Relaxed structures: Fm-3m TaN(100) on C2/m Sc2Si2O7(010)

6 cells of TaN(100) on 2 of Sc2Si2O7(010), with [03-1] along [101]; the film is strained by +2.8% and +0.1% in the plane and −0.3% along its normal. The learned potential PET-MAD placed the film on the substrate, for up to three pairs of terminations. DFT then relaxed up to 6 Å on each side of the interface, with the rest of the substrate held and the rest of the film rigid, and the same atoms of each slab alone.

The strained slab of Fm-3m TaN(100) alone (36 N and 36 Ta atoms), relaxed in r2SCAN+rVV10:
72
Lattice="3.2479 6.3531 0 -6.1141 6.3531 0 0 0 25.6" pbc="T T F"
N -1.444 6.423 7.088
N -1.533 3.213 7.194
N -4.547 6.436 7.213
N 1.68 6.4 7.181
N -1.347 9.631 7.153
N 1.617 3.227 7.254
Ta -2.973 4.886 7.521
Ta 0.092 4.864 7.544
Ta 0.104 7.976 7.532
Ta -2.884 8.062 7.536
Ta 0.012 1.663 7.559
Ta -2.853 11.214 7.554
Ta -1.51 6.272 9.435
Ta -1.447 9.443 9.449
Ta 1.477 3.04 9.496
Ta -1.476 3.114 9.479
Ta -4.654 6.195 9.472
Ta 1.657 6.255 9.472
N -3.065 4.643 9.622
N -3.065 7.84 9.625
N 0.137 7.882 9.62
N -0.041 1.43 9.664
N 0.055 4.726 9.655
N -3.021 10.959 9.652
N -1.424 6.394 11.63
N -1.356 9.574 11.648
N -1.481 3.226 11.668
N 1.634 3.225 11.678
N -4.54 6.402 11.659
N 1.706 6.402 11.666
Ta -3.014 4.822 11.847
Ta -2.939 7.99 11.839
Ta 0.172 7.996 11.838
Ta -2.87 11.166 11.84
Ta 0.053 1.645 11.851
Ta 0.112 4.836 11.86
Ta -1.661 2.882 13.845
Ta 1.46 2.882 13.845
Ta -4.718 6.059 13.845
Ta -1.597 6.059 13.845
Ta 1.524 6.059 13.845
Ta -1.534 9.236 13.845
N -0.141 1.28 13.992
N -3.198 4.457 13.992
N -0.078 4.457 13.992
N -3.135 7.633 13.992
N -0.014 7.633 13.992
N -3.071 10.81 13.992
N -1.589 3.041 16.021
N 1.531 3.041 16.021
N -4.646 6.217 16.021
N -1.526 6.217 16.021
N 1.595 6.217 16.021
N -1.462 9.394 16.021
Ta -0.064 1.443 16.23
Ta -3.121 4.62 16.23
Ta 0 4.62 16.23
Ta -3.057 7.796 16.23
Ta 0.063 7.796 16.23
Ta -2.994 10.973 16.23
Ta -1.676 2.859 18.154
Ta 1.444 2.859 18.154
Ta -4.733 6.036 18.154
Ta -1.613 6.036 18.154
Ta 1.508 6.036 18.154
Ta -1.549 9.212 18.154
N -0.14 1.281 18.493
N -3.197 4.458 18.493
N -0.077 4.458 18.493
N -3.134 7.634 18.493
N -0.013 7.634 18.493
N -3.07 10.811 18.493
